Relaxed structures from a DFT study of Fe in place of Ga at the 180° domain wall on (10-10) in wurtzite GaN

They can include metastable forms and reference structures, such as a clean host or a free molecule. Learned potentials proposed many of the starting structures, and made any amorphous part.

The defect with the wall at one place (FeGa107N108, net moment 5 μB), relaxed in r2SCAN+rVV10:
216
Lattice="10.3488 0 0 0 9.5308 0 0.0003 1.5883 24.8542" pbc="T T T"
N 2.859 2.295 0.972
Ga 4.838 2.295 0.981
N 8.033 2.295 0.972
Ga 10.012 2.295 0.981
N 2.859 5.472 0.972
Ga 4.838 5.472 0.982
N 8.033 5.472 0.972
Ga 10.012 5.472 0.981
N 2.859 8.649 0.972
Ga 4.838 8.649 0.982
N 8.033 8.649 0.972
Ga 10.012 8.649 0.982
N 0.291 0.706 1.867
Ga 2.232 0.706 1.852
N 5.465 0.707 1.868
Ga 7.406 0.706 1.852
N 0.291 3.883 1.867
Ga 2.232 3.883 1.851
N 5.465 3.883 1.867
Ga 7.406 3.883 1.851
N 0.291 7.06 1.867
Ga 2.232 7.06 1.852
N 5.465 7.06 1.868
Ga 7.406 7.06 1.852
N 2.867 0.706 3.696
Ga 4.813 0.706 3.704
N 8.042 0.707 3.696
Ga 9.988 0.706 3.704
N 2.867 3.883 3.695
Ga 4.813 3.883 3.704
N 8.042 3.883 3.695
Ga 9.987 3.883 3.703
N 2.867 7.06 3.696
Ga 4.813 7.06 3.704
N 8.042 7.06 3.696
Ga 9.988 7.06 3.704
N 0.281 2.296 4.612
Ga 2.231 2.295 4.61
N 5.455 2.295 4.614
Ga 7.405 2.295 4.61
N 0.281 5.471 4.612
Ga 2.231 5.472 4.61
N 5.455 5.472 4.614
Ga 7.405 5.472 4.61
N 0.281 8.649 4.613
Ga 2.231 8.649 4.61
N 5.455 8.649 4.614
Ga 7.406 8.649 4.61
N 2.867 2.295 6.447
Ga 4.816 2.295 6.449
N 8.041 2.295 6.446
Ga 9.99 2.296 6.447
N 2.867 5.471 6.447
Ga 4.816 5.471 6.449
N 8.041 5.471 6.446
Ga 9.99 5.47 6.447
N 2.867 8.649 6.447
Ga 4.816 8.649 6.449
N 8.042 8.649 6.447
Ga 9.991 8.649 6.449
N 0.28 0.709 7.36
Ga 2.228 0.707 7.362
N 5.455 0.707 7.364
Ga 7.404 0.707 7.361
N 0.28 3.883 7.364
Ga 2.229 3.883 7.362
N 5.454 3.883 7.365
Ga 7.403 3.883 7.362
N 0.28 7.058 7.36
Ga 2.228 7.06 7.362
N 5.455 7.06 7.364
Ga 7.404 7.06 7.361
N 2.869 0.708 9.197
Ga 4.819 0.707 9.201
N 8.042 0.707 9.196
Ga 9.992 0.708 9.198
N 2.868 3.883 9.198
Ga 4.818 3.883 9.202
N 8.042 3.883 9.198
Ga 9.992 3.883 9.2
N 2.869 7.058 9.197
Ga 4.819 7.059 9.2
N 8.042 7.06 9.196
Ga 9.992 7.058 9.198
N 0.279 2.294 10.116
Ga 2.225 2.295 10.108
N 5.454 2.295 10.117
Ga 7.4 2.294 10.107
N 0.279 5.471 10.116
Ga 2.225 5.472 10.108
N 5.454 5.471 10.117
Ga 7.4 5.472 10.107
N 0.287 8.648 10.095
Ga 2.23 8.649 10.105
N 5.452 8.648 10.115
Ga 7.398 8.649 10.104
N 2.877 2.295 11.945
N 8.051 2.295 11.945
N 2.876 5.471 11.945
N 8.051 5.471 11.945
N 2.878 8.649 11.945
N 8.036 8.649 11.943
Ga 4.818 2.295 11.961
Ga 9.991 2.296 11.96
Ga 4.817 5.471 11.961
Ga 9.991 5.469 11.959
Ga 4.821 8.649 11.961
Fe 9.995 8.648 11.96
N 0.27 3.883 12.842
Ga 2.248 3.883 12.832
N 5.444 3.883 12.842
Ga 7.424 3.883 12.832
Ga 2.252 7.06 12.834
N 5.442 7.058 12.844
Ga 7.424 7.059 12.832
Ga 2.253 10.237 12.834
N 5.442 10.239 12.844
Ga 7.424 10.238 12.832
N 0.271 7.046 12.854
N 0.272 10.251 12.854
Ga 0.339 3.883 14.785
N 2.319 3.883 14.774
Ga 5.514 3.883 14.785
N 7.494 3.883 14.775
Ga 0.344 7.056 14.794
N 2.323 7.062 14.777
Ga 5.514 7.06 14.785
N 7.494 7.06 14.775
Ga 0.344 10.241 14.793
N 2.323 10.236 14.777
Ga 5.514 10.238 14.785
N 7.495 10.237 14.774
Ga 2.947 2.296 15.656
N 4.888 2.295 15.672
Ga 8.121 2.295 15.656
N 10.062 2.297 15.677
Ga 2.947 5.471 15.656
N 4.887 5.471 15.672
Ga 8.121 5.471 15.656
N 10.062 5.469 15.677
Ga 2.949 8.649 15.658
N 4.889 8.649 15.672
Ga 8.123 8.649 15.654
N 10.065 8.649 15.674
Ga 0.365 2.296 17.512
N 2.311 2.295 17.5
Ga 5.539 2.295 17.509
N 7.485 2.295 17.5
Ga 0.365 5.47 17.512
N 2.311 5.472 17.5
Ga 5.539 5.472 17.509
N 7.485 5.472 17.5
Ga 0.365 8.649 17.511
N 2.311 8.649 17.501
Ga 5.54 8.649 17.509
N 7.486 8.649 17.499
Ga 2.947 3.883 18.414
N 4.897 3.883 18.419
Ga 8.121 3.883 18.414
N 10.071 3.883 18.422
Ga 2.948 7.06 18.414
N 4.898 7.06 18.419
Ga 8.122 7.06 18.414
N 10.072 7.06 18.42
Ga 2.948 10.237 18.414
N 4.898 10.237 18.418
Ga 8.122 10.237 18.414
N 10.072 10.237 18.42
Ga 0.36 3.883 20.258
N 2.31 3.883 20.252
Ga 5.534 3.883 20.256
N 7.484 3.883 20.252
Ga 0.36 7.06 20.257
N 2.31 7.06 20.252
Ga 5.535 7.06 20.256
N 7.484 7.06 20.251
Ga 0.36 10.237 20.257
N 2.31 10.237 20.252
Ga 5.535 10.237 20.256
N 7.484 10.237 20.251
Ga 2.952 2.295 21.161
N 4.898 2.295 21.17
Ga 8.126 2.295 21.161
N 10.072 2.295 21.17
Ga 2.952 5.472 21.161
N 4.898 5.472 21.17
Ga 8.126 5.472 21.16
N 10.072 5.472 21.171
Ga 2.952 8.649 21.161
N 4.898 8.649 21.17
Ga 8.126 8.649 21.16
N 10.072 8.649 21.17
Ga 0.359 2.295 23.014
N 2.3 2.295 22.998
Ga 5.534 2.295 23.014
N 7.475 2.295 22.997
Ga 0.359 5.472 23.014
N 2.301 5.472 22.998
Ga 5.534 5.472 23.014
N 7.475 5.472 22.997
Ga 0.359 8.649 23.014
N 2.3 8.649 22.998
Ga 5.534 8.649 23.014
N 7.475 8.649 22.997
Ga 2.927 3.883 23.884
N 4.907 3.883 23.893
Ga 8.102 3.883 23.884
N 10.081 3.883 23.893
Ga 2.928 7.06 23.884
N 4.907 7.06 23.893
Ga 8.102 7.06 23.884
N 10.081 7.06 23.893
Ga 2.928 10.237 23.884
N 4.907 10.237 23.893
Ga 8.102 10.237 23.884
N 10.081 10.237 23.894

The defect with the wall at one place (FeGa107N108, net moment 5 μB), relaxed in r2SCAN+rVV10:
216
Lattice="10.3488 0 0 0 9.5308 0 0.0003 1.5883 24.8542" pbc="T T T"
N 2.858 2.295 0.972
Ga 4.838 2.295 0.981
N 8.033 2.295 0.972
Ga 10.012 2.295 0.981
N 2.858 5.472 0.972
Ga 4.838 5.472 0.981
N 8.033 5.472 0.972
Ga 10.012 5.472 0.981
N 2.858 8.649 0.972
Ga 4.837 8.649 0.981
N 8.032 8.649 0.972
Ga 10.012 8.649 0.981
N 0.291 0.706 1.867
Ga 2.232 0.707 1.852
N 5.465 0.707 1.867
Ga 7.406 0.707 1.852
N 0.291 3.884 1.866
Ga 2.232 3.884 1.852
N 5.465 3.884 1.867
Ga 7.406 3.884 1.851
N 0.291 7.06 1.867
Ga 2.232 7.061 1.852
N 5.465 7.06 1.867
Ga 7.406 7.06 1.852
N 2.868 0.706 3.696
Ga 4.814 0.706 3.704
N 8.043 0.707 3.696
Ga 9.989 0.706 3.704
N 2.868 3.883 3.695
Ga 4.814 3.884 3.704
N 8.043 3.883 3.695
Ga 9.989 3.883 3.703
N 2.868 7.06 3.695
Ga 4.814 7.06 3.704
N 8.043 7.06 3.696
Ga 9.988 7.06 3.704
N 0.283 2.295 4.612
Ga 2.233 2.295 4.61
N 5.456 2.295 4.613
Ga 7.407 2.295 4.61
N 0.282 5.471 4.612
Ga 2.233 5.472 4.61
N 5.457 5.472 4.613
Ga 7.407 5.472 4.61
N 0.282 8.649 4.613
Ga 2.233 8.649 4.611
N 5.457 8.649 4.614
Ga 7.407 8.649 4.61
N 2.869 2.295 6.447
Ga 4.818 2.295 6.449
N 8.043 2.295 6.446
Ga 9.992 2.296 6.447
N 2.869 5.472 6.447
Ga 4.818 5.471 6.449
N 8.043 5.471 6.446
Ga 9.992 5.47 6.447
N 2.869 8.649 6.447
Ga 4.818 8.649 6.449
N 8.044 8.648 6.447
Ga 9.993 8.648 6.449
N 0.282 0.708 7.361
Ga 2.231 0.707 7.364
N 5.457 0.707 7.364
Ga 7.406 0.706 7.362
N 0.283 3.883 7.364
Ga 2.232 3.883 7.363
N 5.457 3.883 7.365
Ga 7.406 3.883 7.363
N 0.282 7.058 7.361
Ga 2.231 7.06 7.364
N 5.457 7.06 7.364
Ga 7.406 7.06 7.362
N 2.872 0.708 9.198
Ga 4.82 0.707 9.199
N 8.044 0.706 9.197
Ga 9.994 0.708 9.196
N 2.87 3.883 9.198
Ga 4.819 3.883 9.2
N 8.044 3.883 9.198
Ga 9.994 3.883 9.199
N 2.871 7.059 9.198
Ga 4.82 7.059 9.199
N 8.044 7.06 9.197
Ga 9.993 7.058 9.196
N 0.282 2.294 10.116
Ga 2.232 2.295 10.114
N 5.457 2.295 10.116
Ga 7.406 2.294 10.114
N 0.282 5.471 10.116
Ga 2.231 5.471 10.114
N 5.457 5.471 10.117
Ga 7.406 5.472 10.114
N 0.29 8.648 10.098
Ga 2.236 8.649 10.112
N 5.455 8.648 10.114
Ga 7.405 8.648 10.111
N 2.871 2.296 11.949
N 2.87 5.471 11.949
Ga 4.821 2.296 11.953
N 8.044 2.295 11.95
Ga 9.994 2.296 11.952
Ga 4.82 5.471 11.953
N 8.044 5.471 11.95
Ga 9.994 5.469 11.952
N 2.872 8.649 11.95
Ga 4.824 8.649 11.953
N 8.032 8.648 11.95
Fe 9.997 8.648 11.954
N 0.281 3.882 12.869
Ga 2.226 3.883 12.86
N 5.456 3.883 12.869
Ga 7.402 3.883 12.861
N 0.287 7.043 12.88
Ga 2.23 7.059 12.862
N 5.453 7.058 12.87
Ga 7.4 7.057 12.862
Ga 2.231 10.239 12.862
N 5.454 10.239 12.87
Ga 7.401 10.239 12.862
N 0.287 10.251 12.879
N 2.878 3.883 14.698
Ga 4.819 3.883 14.713
N 8.053 3.883 14.697
Ga 9.995 3.883 14.713
N 2.879 7.061 14.7
Ga 4.819 7.06 14.715
N 8.052 7.059 14.698
Ga 9.993 7.058 14.719
N 2.879 10.237 14.7
Ga 4.82 10.238 14.715
N 8.053 10.237 14.698
Ga 9.993 10.238 14.718
N 0.271 2.296 15.598
Ga 2.25 2.295 15.585
N 5.446 2.295 15.594
Ga 7.426 2.295 15.585
N 0.271 5.469 15.599
Ga 2.25 5.471 15.585
N 5.446 5.471 15.594
Ga 7.425 5.471 15.585
N 0.271 8.649 15.595
Ga 2.251 8.649 15.585
N 5.446 8.649 15.594
Ga 7.425 8.649 15.584
Ga 0.34 2.296 17.54
N 2.32 2.295 17.528
Ga 5.513 2.295 17.537
N 7.493 2.295 17.527
Ga 0.34 5.471 17.54
N 2.319 5.472 17.527
Ga 5.513 5.472 17.537
N 7.493 5.471 17.527
Ga 0.34 8.649 17.538
N 2.319 8.649 17.527
Ga 5.514 8.649 17.537
N 7.494 8.649 17.527
Ga 2.946 3.884 18.406
N 4.887 3.884 18.423
Ga 8.12 3.883 18.407
N 10.061 3.883 18.426
Ga 2.946 7.06 18.406
N 4.887 7.06 18.423
Ga 8.12 7.06 18.406
N 10.061 7.06 18.424
Ga 2.946 10.237 18.406
N 4.887 10.237 18.423
Ga 8.12 10.237 18.406
N 10.061 10.237 18.423
Ga 0.362 3.883 20.264
N 2.309 3.883 20.251
Ga 5.536 3.884 20.262
N 7.482 3.883 20.251
Ga 0.362 7.06 20.263
N 2.308 7.06 20.251
Ga 5.536 7.06 20.262
N 7.483 7.06 20.251
Ga 0.362 10.237 20.263
N 2.309 10.237 20.251
Ga 5.536 10.237 20.262
N 7.483 10.237 20.251
Ga 2.949 2.295 21.159
N 4.896 2.295 21.17
Ga 8.123 2.295 21.159
N 10.07 2.295 21.17
Ga 2.949 5.472 21.159
N 4.896 5.472 21.17
Ga 8.123 5.472 21.159
N 10.07 5.472 21.17
Ga 2.949 8.649 21.159
N 4.896 8.649 21.17
Ga 8.123 8.649 21.159
N 10.07 8.649 21.17
Ga 0.358 2.295 23.015
N 2.298 2.295 22.997
Ga 5.532 2.295 23.015
N 7.473 2.295 22.997
Ga 0.358 5.472 23.015
N 2.299 5.472 22.998
Ga 5.532 5.472 23.015
N 7.473 5.472 22.998
Ga 0.358 8.649 23.015
N 2.299 8.649 22.997
Ga 5.533 8.649 23.015
N 7.473 8.649 22.997
Ga 2.925 3.883 23.884
N 4.904 3.883 23.893
Ga 8.1 3.883 23.884
N 10.079 3.883 23.893
Ga 2.926 7.06 23.883
N 4.905 7.06 23.893
Ga 8.1 7.06 23.883
N 10.079 7.06 23.893
Ga 2.926 10.237 23.883
N 4.905 10.237 23.893
Ga 8.1 10.237 23.883
N 10.08 10.237 23.893
